Relaxed structures: Nb3Sb on amorphous Al2O3

The learned potential PET-MAD made the oxide and the electrode by melting and quenching. DFT then relaxed the atoms toward forces of 0.1 eV/Å.

A periodic stack of oxide and electrode (Al58Nb44O87Sb15), relaxed in r2SCAN:
204
Lattice="10.5 0 0 0 10.5 0 0 0 28.108" pbc="T T T"
O 9.05 2.184 0.07
O 4.572 9.939 0.248
O 0.955 6.37 0.268
O 9.062 8.052 0.345
Al 1.76 2.77 0.429
O 6.619 6.45 0.412
Al 8.63 9.871 0.448
O 9.19 5.542 0.491
Al 4.903 1.034 0.705
O 3.524 2.212 0.716
Al 5.306 5.529 1.145
O 1.059 1.125 1.208
O 0.306 3.643 1.15
Al 7.716 7.449 1.325
O 2.124 8.896 1.268
O 3.692 6.169 1.442
O 7.239 9.091 1.537
Al 0.103 5.365 1.667
Al 9.419 2.147 1.841
O 8.907 0.392 1.929
O 6.071 1.046 2.03
O 8.044 3.177 2.424
O 5.943 4.766 2.553
Al 7.124 10.255 2.811
Al 0.87 0.676 2.889
O 1.266 6.034 2.861
Al 2.156 9.067 2.945
Al 2.974 6.225 3.041
O 7.569 6.751 2.956
Al 6.699 2.268 3.15
Al 7.806 4.875 3.108
O 9.569 5.221 3.258
O 0.002 2.084 3.418
O 2.554 0.259 3.475
O 0.435 9.515 3.471
O 3.446 4.838 3.945
O 2.967 7.816 3.855
O 7.489 0.962 4.119
O 5.306 2.716 4.059
O 6.219 9.11 4.083
Al 5.252 4.541 4.289
Al 0.298 5.86 4.371
Al 6.73 7.401 4.361
O 7.21 4.374 4.702
O 5.442 6.304 4.874
Al 0.313 2.748 5.067
Al 2.659 0.556 5.25
O 0.97 4.445 5.242
Al 0.193 9.111 5.193
O 0.575 7.375 5.264
O 1.774 1.974 5.583
Al 2.777 4.541 5.63
Al 5.422 9.715 5.623
O 4.386 0.681 5.7
Al 2.594 7.896 5.662
Al 8.02 1.008 5.811
Al 5.162 2.32 5.781
O 9.228 2.445 5.821
O 7.702 7.462 5.834
O 1.851 9.536 5.812
O 4.407 3.895 6.012
O 9.315 9.9 5.978
Al 7.938 3.688 6.175
O 2.988 6.245 6.234
O 4.371 8.394 6.157
O 6.804 2.307 6.432
Al 4.72 6.639 6.5
O 6.873 10.194 6.509
Al 8.042 8.927 6.789
O 8.413 4.995 7.145
Al 7.531 6.415 7.451
O 5.804 6.168 7.759
O 7.735 8.024 8.231
Sb 3.293 3.987 8.944
Sb 3.237 8.157 9.493
Sb 8.597 2.44 9.65
Sb 10.069 7.207 9.853
Nb 5.489 5.851 9.962
Nb 5.784 3.064 10.191
Sb 6.4 0.203 10.378
Nb 7.341 7.861 10.35
Nb 3.637 0.158 10.84
Sb 1.025 0.764 10.932
Nb 1.16 5.18 10.863
Nb 8.135 5.077 11.041
Nb 9.138 9.804 10.954
Nb 3.036 3.157 11.549
Nb 10.197 3.186 11.936
Nb 1.629 7.862 11.873
Nb 4.835 8.599 11.907
Sb 3.65 5.88 12.12
Nb 7.771 2.087 12.404
Nb 9.413 7.199 12.641
Nb 5.885 4.229 12.657
Nb 4.955 1.275 12.828
Nb 7.449 9.721 12.971
Nb 6.638 6.967 13.152
Nb 10.13 10.222 13.402
Nb 1.718 1.87 13.51
Nb 1.218 5.07 13.62
Nb 2.666 9.765 13.611
Nb 8.308 4.794 14.09
Nb 3.789 3.892 14.369
Nb 3.774 7.274 14.477
Nb 9.658 2.605 14.765
Nb 5.515 9.607 14.785
Nb 6.316 2.383 14.912
Sb 0.89 7.783 14.852
Nb 8.56 8.098 15.287
Sb 3.605 1.145 15.479
Nb 5.856 5.633 15.555
Nb 0.671 0.188 15.89
Nb 8.071 0.442 15.919
Nb 10.287 5.12 16.14
Nb 1.774 3.178 16.18
Nb 2.756 5.985 16.544
Nb 2.982 9.054 16.665
Nb 7.765 3.547 16.917
Nb 5.852 8.309 16.916
Nb 5.629 0.814 17.388
Sb 4.579 3.767 17.383
Sb 7.908 6.411 17.599
Nb 10.271 2.146 17.686
Nb 0.334 7.281 17.672
Nb 8.635 9.344 17.742
Nb 2.683 1.418 18.219
Nb 1.686 4.705 18.647
Sb 0.828 9.825 18.664
Sb 7.867 1.418 18.838
Nb 9.548 4.532 18.945
Sb 4.396 9.54 19.095
Sb 1.028 2.516 20.322
O 2.378 5.832 20.378
O 10.042 7.131 20.636
O 8.464 4.325 20.877
O 5.214 4.327 20.988
O 7.123 6.695 21.241
Al 6.918 4.999 21.322
Al 3.842 5.459 21.314
Al 0.982 6.477 21.353
O 7.56 9.042 21.481
O 6.472 1.704 21.635
Al 8.675 7.638 21.599
Al 9.762 3.765 21.937
Al 6.981 0.107 22.138
O 4.485 6.954 22.135
Al 6.06 7.98 22.078
Al 5.607 3.012 22.285
O 0.382 5.077 22.421
O 5.41 9.652 22.572
O 1.639 7.464 22.695
O 3.079 4.959 22.852
O 6.489 4.476 23.048
O 9.286 7.385 23.322
O 8.045 0.38 23.445
O 9.268 3.126 23.421
Al 3.161 6.751 23.521
O 4.724 2.31 23.628
Al 1.544 4.712 23.697
O 6.681 7.417 23.688
Al 4.465 10.01 23.946
Al 6.106 5.814 24.142
O 2.92 0.458 24.209
Al 8.501 1.825 24.19
Al 0.378 7.348 24.207
Al 3.121 2.229 24.378
O 1.594 3.076 24.373
O 3.521 8.534 24.602
O 1.692 6.161 24.717
O 4.48 6.125 24.773
Al 8.18 7.387 24.796
O 0.543 9.124 24.763
Al 2.148 9.644 25.116
O 9.866 1.22 25.228
O 5.461 0.134 25.261
Al 5.515 1.904 25.399
O 7.238 2.212 25.428
O 7.219 5.91 25.542
O 8.151 9.066 25.462
Al 9.654 9.979 25.579
Al 0.384 2.626 25.665
O 9.772 7.03 25.788
O 3.952 2.66 25.86
Al 4.414 7.48 25.861
Al 6.642 9.656 26.227
O 10.218 4.045 26.311
O 5.814 8.187 26.43
O 2.241 9.861 26.844
O 1.344 1.908 26.977
Al 6.763 5.339 27.116
O 3.305 7.363 27.21
Al 7.473 2.069 27.28
O 10.044 10.065 27.339
O 7.457 0.196 27.408
O 7.591 3.889 27.42
O 5.657 2.058 27.495
Al 4.147 3.289 27.492
Al 9.972 6.843 27.522
O 5.102 4.788 27.63
Al 1.035 0.33 27.737
Al 9.342 3.919 27.775
O 2.598 4.24 27.795
Al 2.608 5.968 28.059
Al 3.223 8.969 28.066

A periodic stack of oxide and electrode (Al58Nb44O87Sb15), relaxed in r2SCAN:
204
Lattice="10.5 0 0 0 10.5 0 0 0 27.5746" pbc="T T T"
O 9.774 0.884 0.083
O 6.981 2.379 0.335
O 2.22 1.674 0.406
O 6.668 7.439 0.608
O 2.024 9.715 0.745
Al 2.015 7.853 0.82
Al 8.11 1.115 0.889
O 3.945 7.947 1.04
Al 0.145 9.845 1.036
O 4.968 3.548 1.163
Al 6.798 4.05 1.22
O 0.145 3.053 1.322
Al 1.274 4.534 1.379
O 2.12 6.226 1.584
Al 2.257 0.681 1.828
O 0.384 8.161 1.753
O 10.228 5.274 2.067
O 8.491 0.529 2.446
O 6.512 5.455 2.391
Al 7.035 7.12 2.358
O 7.834 3.472 2.527
O 0.674 0.353 2.55
Al 4.018 3.198 2.605
Al 9.563 3.698 2.56
Al 4.34 8.152 2.745
O 2.515 4.11 2.758
Al 10.323 6.864 2.793
O 3.556 1.44 2.891
O 6.048 8.393 3.15
Al 2.537 5.826 3.247
O 8.604 7.228 3.175
Al 9.778 0.882 3.545
O 4.001 6.675 3.655
O 3.517 9.382 3.72
O 9.935 2.634 3.931
O 5.067 3.606 3.982
Al 6.926 4.383 3.969
O 1.093 6.45 4.016
Al 4.099 0.484 4.285
O 8.788 4.977 4.585
O 5.831 0.345 4.822
Al 6.262 9.095 4.837
O 6.58 5.998 4.938
Al 8.288 6.7 4.963
O 9.526 0.096 5.098
O 7.376 3.005 5.196
Al 9.136 3.426 5.34
Al 4.917 6.486 5.252
O 7.718 8.452 5.47
O 2.626 2.807 5.645
Al 4.175 3.667 5.558
Al 3.228 8.879 5.603
O 9.815 7.313 5.749
O 4.91 8.231 5.673
Al 0.927 6.546 5.827
O 3.284 0.148 5.869
Al 6.513 1.688 5.994
O 3.977 5.286 5.975
Al 9.343 9.002 6.023
O 2.065 7.816 6.13
O 0.805 4.921 6.393
O 4.916 2.3 6.497
O 10.077 2.52 6.564
Al 1.22 3.299 6.725
Al 9.386 0.884 6.832
Al 3.289 1.59 6.915
O 7.663 1.121 7.159
O 9.838 9.836 7.436
O 1.994 2.199 7.92
Sb 7.455 4.091 8.736
Sb 6.837 9.165 9.173
Sb 4.685 5.506 9.41
Nb 7.449 1.373 9.597
Sb 10.457 7.694 9.638
Nb 2.217 1.459 9.922
Nb 7.689 6.568 9.986
Sb 1.036 4.513 10.239
Sb 3.442 9.415 10.217
Sb 9.993 0.751 10.311
Sb 4.979 2.123 10.313
Nb 9.066 3.473 10.999
Nb 2.406 6.819 11.229
Nb 5.504 7.551 11.185
Nb 8.407 8.993 11.547
Nb 6.534 4.631 11.569
Nb 3.492 4.037 11.668
Nb 0.988 9.406 11.814
Nb 5.999 10.275 11.821
Nb 9.701 6.502 12.068
Nb 1.057 2.237 12.28
Nb 3.46 0.921 12.351
Nb 9.148 0.973 13.146
Nb 6.229 2.177 13.098
Nb 1.159 4.832 13.171
Nb 3.902 8.739 13.168
Nb 8.747 3.881 13.348
Nb 7.042 7.097 13.506
Nb 3.891 6.102 13.65
Nb 1.363 7.488 13.827
Nb 9.492 8.78 14.098
Nb 1.489 10.482 14.354
Nb 7.133 10.36 14.474
Nb 3.299 3.247 14.553
Sb 6.165 4.508 14.553
Sb 4.286 0.455 15.043
Nb 0.456 2.79 15.139
Nb 9.596 5.769 15.148
Nb 5.713 8.341 15.719
Nb 8.223 2.664 15.812
Nb 1.682 5.586 15.936
Nb 3.068 8.297 16.031
Nb 9.743 0.397 16.265
Nb 4.376 5.551 16.427
Nb 0.487 8.554 16.422
Nb 8.217 8.124 16.455
Nb 5.423 2.571 16.615
Nb 2.102 0.734 17.001
Nb 7.227 5.452 17.075
Sb 7.13 0.172 17.411
Nb 10.157 3.652 17.503
Sb 2.741 3.432 17.559
Nb 4.456 9.847 17.84
Sb 9.952 6.425 18.04
Nb 6.619 7.811 18.533
Sb 7.536 3.141 18.652
Sb 3.83 7.197 18.715
Nb 1.934 9.201 18.704
Nb 5.229 4.675 18.766
Al 3.146 0.559 20.331
O 4.508 1.809 20.52
O 7.582 8.33 20.484
O 7.33 0.728 20.736
O 1.862 9.778 20.684
O 4.63 4.404 20.932
O 9.742 0.583 20.986
Al 8.714 2.067 20.997
O 9.939 3.341 20.956
O 2.137 1.936 21.112
Al 8.387 9.818 21.195
Al 5.702 0.84 21.338
O 4.526 9.98 21.309
Al 3.583 3.036 21.422
Al 7.256 7.052 21.64
Al 0.481 10.066 21.646
Al 0.941 3.099 21.719
O 5.424 7.129 21.78
O 9.862 8.735 21.919
O 2.207 4.329 22.03
O 7.158 5.244 22.016
Al 5.365 5.394 22.099
Al 4.508 8.559 22.297
O 8.227 2.495 22.786
O 5.941 1.379 22.974
O 8.028 10.029 22.968
Al 8.089 4.224 23.168
O 3.865 2.879 23.267
O 7.824 7.419 23.262
O 3.078 8.517 23.391
O 0.936 10.425 23.357
O 0.618 2.709 23.491
Al 3.081 4.422 23.546
Al 9.103 8.655 23.555
O 4.631 5.335 23.743
Al 7.584 1.053 23.788
O 5.457 8.909 23.78
O 9.481 4.868 24.07
Al 1.595 9.004 24.189
Al 0.314 1.227 24.38
Al 4.96 1.924 24.356
O 0.12 8.092 24.488
Al 6.776 8.072 24.547
Al 0.398 4.033 24.62
O 7.163 4.36 24.741
O 1.959 4.907 24.82
Al 4.045 9.386 24.808
O 9.181 0.801 24.905
O 3.877 0.662 24.956
O 6.475 1.075 25.278
Al 5.522 5.018 25.319
O 8.164 8.854 25.29
O 6.38 6.726 25.683
O 2.438 9.406 25.692
O 1.275 1.449 25.814
O 4.942 3.313 25.765
Al 8.644 4.58 25.815
O 10.043 3.485 26.112
Al 10.45 7.571 26.177
O 5.139 8.951 26.255
Al 8.9 10.194 26.319
O 9.204 6.334 26.356
Al 2.752 0.607 26.507
Al 2.471 5.522 26.465
O 4.207 5.971 26.511
Al 5.95 0.014 26.589
O 1.536 7.037 26.79
Al 7.603 6.597 26.984
O 10.057 9.028 27.065
Al 5.023 7.454 27.238
Al 0.616 2.395 27.29
Al 5.264 2.508 27.326
O 1.814 4.196 27.341
O 7.46 4.864 27.316
O 4.609 0.877 27.378
O 7.465 10.299 27.435

A periodic stack of oxide and electrode (Al58Nb44O87Sb15), relaxed in r2SCAN:
204
Lattice="10.5 0 0 0 10.5 0 0 0 28.6803" pbc="T T T"
O 8.384 8.277 0.172
O 0.192 10.358 0.332
O 6.085 0.01 0.534
O 8.256 1.749 0.626
O 5.814 7.391 0.552
Al 6.613 5.858 0.79
Al 9.488 7.068 0.923
Al 6.708 8.847 0.866
Al 9.743 1.001 1.151
Al 2.303 1.395 1.545
Al 3.617 5.933 1.568
O 5.24 5.061 1.709
Al 2.002 8.631 1.675
O 8.12 6.234 1.801
Al 7.116 0.857 1.937
O 0.5 7.505 1.893
O 0.579 1.752 2.137
O 3.111 2.764 2.136
O 3.342 7.588 2.386
O 2.377 10.267 2.376
O 2.276 5.21 2.518
O 6.167 2.163 2.561
O 6.899 9.51 2.558
O 8.869 0.597 2.694
Al 5.609 3.738 2.954
Al 1.019 6.265 3.174
Al 2.63 3.648 3.525
Al 8.227 5.842 3.523
Al 10.185 1.228 3.641
O 9.992 5.415 3.554
O 7.043 4.497 3.872
Al 2.398 0.192 4.125
O 4.265 4.198 4.097
Al 3.609 7.735 4.206
Al 6.87 8.879 4.188
O 8.092 7.49 4.256
O 1.699 7.321 4.422
O 5.458 7.838 4.44
O 2.767 1.871 4.541
O 0.66 0.02 4.577
O 9.719 2.562 4.649
O 1.464 4.307 4.792
O 3.389 9.427 4.81
Al 10.164 4.274 4.976
O 6.885 10.164 5.586
O 5.528 2.548 5.736
Al 7.095 4.12 5.686
Al 4.273 4.892 5.71
O 8.668 5.28 5.674
O 3.782 6.587 5.675
Al 8.613 7.11 5.925
Al 3.806 2.158 5.96
Al 5.5 7.163 6.147
O 10.081 8.064 6.121
Al 1.294 7.373 6.165
Al 0.224 9.772 6.207
O 5.892 5.327 6.251
Al 6.609 1.315 6.381
Al 9.556 2.178 6.462
O 7.846 2.643 6.489
Al 1.614 4.345 6.641
Al 3.489 9.567 6.625
O 3.277 3.75 6.653
O 7.165 7.736 6.684
O 0.072 3.55 6.784
O 1.784 8.995 6.812
O 9.806 0.548 6.853
O 3.65 0.735 6.872
O 1.339 5.959 7.07
O 4.898 8.613 7.12
Al 6.569 9.347 7.343
O 6.228 0.527 7.937
Sb 7.167 6.219 9.447
Sb 8.568 9.07 9.46
Sb 2.252 0.836 9.558
Nb 5.19 1.072 9.796
Sb 4.446 3.787 10.195
Sb 0.519 5.989 10.293
Nb 0.725 8.878 10.29
Sb 3.397 7.329 10.824
Sb 7.594 1.628 11.127
Nb 8.502 4.403 11.113
Nb 6.156 8.569 11.063
Nb 3.776 9.956 11.386
Sb 0.535 2.902 11.482
Nb 8.745 7.118 11.706
Nb 5.775 5.972 11.851
Nb 0.842 0.312 12.146
Nb 2.642 4.902 12.123
Nb 3.297 2.081 12.213
Nb 8.794 9.738 12.403
Nb 5.868 3.304 12.68
Nb 1.128 7.95 12.707
Nb 10.416 5.076 13.023
Nb 5.804 0.453 13.208
Nb 8.996 2.093 13.572
Nb 7.831 5.182 13.714
Nb 3.809 7.285 13.746
Nb 6.841 8.373 13.667
Sb 2.906 10.362 14.079
Nb 1.405 2.517 14.432
Sb 3.938 4.182 14.596
Nb 10.451 10.111 14.653
Nb 9.492 7.217 14.769
Nb 1.528 5.649 14.865
Nb 5.917 6.293 15.222
Nb 6.886 3.085 15.279
Nb 7.547 0.417 15.588
Nb 4.581 1.668 15.7
Nb 9.762 4.194 15.764
Nb 1.752 8.304 15.753
Nb 4.848 9.047 15.846
Nb 7.74 8.456 16.47
Nb 10.025 1.697 16.623
Nb 3.366 6.347 16.61
Nb 2.213 0.498 16.758
Nb 2.123 3.546 17.023
Nb 7.836 5.615 17.07
Nb 5.165 4.297 17.283
Nb 10.337 9.437 17.321
Nb 0.056 6.409 17.401
Nb 7.092 2.507 17.897
Nb 5.977 10.053 18.009
Nb 5.532 6.912 18.312
Sb 3.191 8.755 18.327
Nb 8.474 0.349 18.637
Sb 4.191 1.86 18.562
Sb 9.561 3.816 18.728
Sb 3.194 5.143 19.197
Sb 8.159 7.903 19.192
Nb 7.099 5.245 19.748
O 8.881 0.675 20.707
Al 8.325 9.578 21.461
Al 7.931 1.788 21.734
O 6.711 5.7 21.794
O 6.664 3.045 21.924
O 9.994 8.939 21.903
O 2.93 6.45 22.041
O 2.438 9.66 22.139
O 4.565 0.98 22.16
O 1.077 1.324 22.237
O 3.478 3.353 22.246
O 5.038 8.5 22.225
O 7.178 0.22 22.341
O 9.056 2.962 22.513
Al 0.73 10.027 22.487
Al 2.839 0.972 22.552
Al 5.05 2.682 22.559
Al 6.276 7.223 22.608
Al 3.249 8.077 22.55
O 7.79 8.158 22.608
Al 7.798 4.457 22.768
Al 2.759 4.877 22.782
Al 5.568 10.143 22.776
O 9.19 5.728 22.876
Al 9.428 7.504 22.866
Al 0.243 2.724 23.032
O 1.037 4.355 23.172
Al 10.478 5.465 24.116
O 0.188 7.235 24.13
O 0.556 9.865 24.207
O 2.813 1.038 24.334
O 5.169 2.622 24.341
O 5.789 6.988 24.3
O 2.932 7.902 24.291
O 7.313 4.599 24.422
O 3.488 5.116 24.413
O 5.255 10.211 24.477
O 0.233 2.193 24.704
Al 4.112 6.726 25.091
Al 1.281 0.661 25.233
Al 4.37 1.22 25.232
Al 1.271 8.311 25.18
Al 4.486 3.951 25.36
Al 6.715 5.872 25.395
O 10.271 4.855 25.751
Al 5.49 9.346 26.035
O 5.204 5.35 26.158
O 1.889 9.706 26.228
O 3.658 2.688 26.261
Al 0.086 3.07 26.287
O 8.074 6.509 26.403
O 1.888 6.908 26.476
O 4.427 7.946 26.485
O 7.108 9.1 26.489
O 4.731 0.289 26.744
O 10.164 8.598 26.737
O 1.034 1.542 26.845
Al 8.467 8.22 26.999
O 9.035 3.276 27.158
Al 8.968 5.124 27.169
Al 2.444 2.43 27.452
O 1.446 3.898 27.473
Al 1.363 5.645 27.645
Al 3.119 7.625 27.591
Al 0.86 9.565 27.645
O 5.979 2.503 27.923
Al 7.593 2.963 28.189
Al 5.046 1.108 28.256
O 10.178 5.972 28.318
O 7.523 4.779 28.387
O 2.903 6.137 28.627
O 2.214 8.735 28.624
O 3.201 1.382 28.67

A periodic stack of oxide and electrode (Al58Nb44O87Sb15), relaxed in r2SCAN:
204
Lattice="10.5 0 0 0 10.5 0 0 0 27.6785" pbc="T T T"
O 8.314 0.066 0.2
Al 4.937 4.914 0.496
Al 7.674 6.823 0.632
O 8.221 2.508 0.679
O 5.42 3.155 0.726
O 5.926 6.286 0.781
O 3.217 5.124 0.999
O 4.642 0.485 1.114
O 3.78 8.278 1.129
O 0.701 6.202 1.296
Al 2.159 7.378 1.291
Al 2.986 9.96 1.266
Al 0.846 1.904 1.411
O 7.004 8.311 1.611
Al 8.549 0.663 1.814
Al 6.934 2.939 1.764
O 1.687 3.314 1.915
O 2.238 0.92 2.008
Al 5.327 7.783 1.976
O 1.481 8.951 1.958
O 8.474 6.496 2.292
O 9.989 1.558 2.493
O 9.163 9.61 2.533
O 7.002 1.256 2.551
Al 2.24 4.901 2.571
Al 5.426 0.484 2.707
Al 10.149 6.089 2.734
O 6.813 4.223 2.868
Al 8.202 8.188 2.92
O 2.624 6.663 2.95
Al 2.841 2.271 3.146
Al 0.261 9.123 3.245
O 5.27 9.308 3.163
O 5.295 6.754 3.502
O 3.439 3.953 3.555
O 4.412 1.504 3.72
O 0.652 4.974 3.682
O 10.017 7.569 3.8
Al 6.535 5.536 3.956
Al 10.456 1.45 4.176
O 1.609 1.979 4.401
Al 3.357 7.108 4.522
O 7.586 8.2 4.617
O 0.11 10.238 4.598
Al 5.92 8.886 4.778
O 7.992 5.632 5.119
O 9.101 1.908 5.216
Al 4.023 4.295 5.205
O 2.034 8.188 5.242
O 6.167 0.086 5.334
O 5.681 4.828 5.41
Al 1.109 4.986 5.414
Al 9.074 7.122 5.421
Al 4.821 1.439 5.52
O 2.848 5.606 5.484
O 4.476 8.217 5.565
Al 7.552 1.119 5.885
O 6.415 2.443 5.965
O 3.699 2.811 6.048
O 3.347 0.415 6.056
Al 7.237 4.107 6.079
O 0.099 6.234 6.071
Al 2.115 1.901 6.16
Al 3.152 9.198 6.312
Al 10.04 10.228 6.319
O 0.961 3.511 6.359
O 9.866 8.487 6.471
Al 0.954 7.692 6.659
O 0.572 1.108 6.791
Al 9.943 2.669 6.831
O 8.486 0.204 7.047
O 8.554 3.678 7.127
O 2.031 8.751 7.644
Sb 5.384 9.489 8.805
Nb 8.418 10.169 9.247
Sb 3.263 1.493 9.362
Sb 3.643 5.347 9.389
Sb 0.478 6.228 9.393
Sb 8.071 7.107 9.373
Sb 10.144 1.92 9.694
Nb 2.27 8.924 9.778
Nb 6.459 1.218 10.255
Sb 6.246 4.018 10.285
Nb 8.967 4.29 10.403
Nb 1.656 3.807 10.658
Nb 4.48 7.587 10.846
Nb 6.973 8.961 11.16
Nb 1.415 0.527 11.333
Nb 10.418 8.406 11.396
Nb 4.34 10.244 11.505
Nb 2.155 6.44 11.725
Nb 4.379 2.389 11.839
Nb 8.707 0.643 11.856
Nb 7.194 6.152 12.052
Nb 4.607 4.982 12.335
Nb 10.004 5.557 12.286
Nb 10.318 2.606 12.798
Nb 2.515 8.818 12.902
Nb 7.434 3.563 13.112
Nb 2.263 3.728 13.32
Nb 6.205 0.465 13.373
Nb 5.372 7.768 13.473
Sb 8.188 8.792 13.665
Nb 0.17 10.257 13.763
Nb 2.778 1.123 13.958
Nb 0.21 7.422 14.132
Sb 2.824 6.266 14.528
Nb 8.505 1.403 14.718
Nb 5.185 2.555 14.807
Nb 8.251 6.203 14.948
Nb 5.583 5.203 14.952
Nb 4.529 9.828 15.037
Nb 10.454 4.542 15.065
Nb 2.151 8.99 15.696
Nb 0.697 1.655 15.816
Nb 6.536 8.037 16.102
Nb 2.849 3.84 16.21
Nb 9.393 9.234 16.245
Nb 7.925 3.657 16.341
Nb 6.631 0.526 16.678
Nb 3.339 1.187 16.78
Nb 0.751 6.728 16.782
Nb 4.067 6.965 16.883
Nb 6.259 5.569 17.541
Nb 0.375 3.756 17.56
Sb 5.405 2.909 17.743
Sb 9.076 1.375 17.758
Nb 8.956 6.24 17.841
Sb 4.6 9.438 18.022
Sb 1.151 10.082 18.003
Sb 7.591 8.733 18.583
Sb 2.505 5.468 18.667
O 9.435 5.977 19.965
O 0.12 0.612 20.737
Al 10.263 7.249 20.961
O 3.041 0.218 21.148
O 1.271 8.231 21.069
Al 1.379 10.046 21.122
Al 9.018 4.721 21.153
O 7.865 1.751 21.33
O 10.191 3.39 21.343
O 7.314 4.446 21.412
Al 9.556 1.653 21.517
O 4.97 2.876 21.611
Al 3.594 1.732 21.754
O 9.085 8.131 21.823
Al 6.71 2.847 21.917
O 0.809 5.929 21.911
O 2.596 3.205 22.042
O 6.287 7.276 21.972
Al 1.117 4.119 22.133
Al 2.153 7.176 22.339
O 3.421 5.827 22.468
O 3.615 8.262 22.526
Al 4.124 4.191 22.608
Al 7.585 8.414 22.627
Al 7.223 5.862 22.727
O 8.995 5.505 22.803
Al 4.793 6.966 22.946
O 1.474 10.169 22.977
Al 3.24 9.874 23.118
O 5.687 5.098 23.226
O 7.127 9.934 23.221
O 4.077 0.935 23.338
O 9.558 1.171 23.307
O 6.657 2.21 23.694
Al 7.851 0.851 23.814
O 0.732 4.329 23.844
Al 10.46 6.002 23.775
O 1.237 7.337 23.988
O 7.559 7.257 24.033
Al 0.459 0.483 24.118
O 4.267 3.538 24.321
Al 5.03 1.959 24.402
O 4.956 6.852 24.792
O 3.208 9.264 24.872
Al 5.17 5.028 25.038
O 1.147 1.878 25.054
Al 0.399 3.482 25.333
O 9.857 5.89 25.438
Al 1.643 8.409 25.414
Al 6.573 7.355 25.484
O 8.134 0.581 25.577
O 0.698 9.954 25.559
O 6.822 5.305 25.777
O 9.194 3.232 25.878
O 4.918 1.156 26.005
Al 8.499 4.905 26.104
O 5.878 9.137 26.091
Al 4.304 9.903 26.078
Al 1.569 0.883 26.509
O 4.252 4.71 26.545
Al 7.541 9.647 26.626
O 1.109 4.477 26.672
O 7.804 7.855 26.766
Al 8.869 1.657 26.935
O 1.46 7.415 26.928
Al 0.208 6.055 27.132
O 2.824 2.358 27.232
O 2.833 10.249 27.162
Al 2.696 4.126 27.258
O 0.197 1.448 27.52
Al 4.47 1.816 27.624
O 8.928 5.627 27.66
